Relaxed surfaces of InNd4Ni4 (Immm)

Miller indices refer to the conventional cell with roughly a = 4.1 Å, b = 25.0 Å, c = 3.8 Å. A slab's termination, or an adsorbate's site, needn't be the most stable one. Unless it was free, the lattice is the bulk crystal's, which may come from another functional.

A (010) slab (InNd4Ni4), relaxed in r2SCAN:
9
Lattice="3.8611 0 0 0 3.9975 0 0 0 25.7933" pbc="T T F"
Nd 1.931 0 7.724
Ni 0 1.999 8.641
Ni 0 0 9.949
Nd 1.931 1.999 10.938
In 0 0 12.897
Nd 1.931 1.999 14.855
Ni 0 0 15.845
Ni 0 1.999 17.152
Nd 1.931 0 18.07
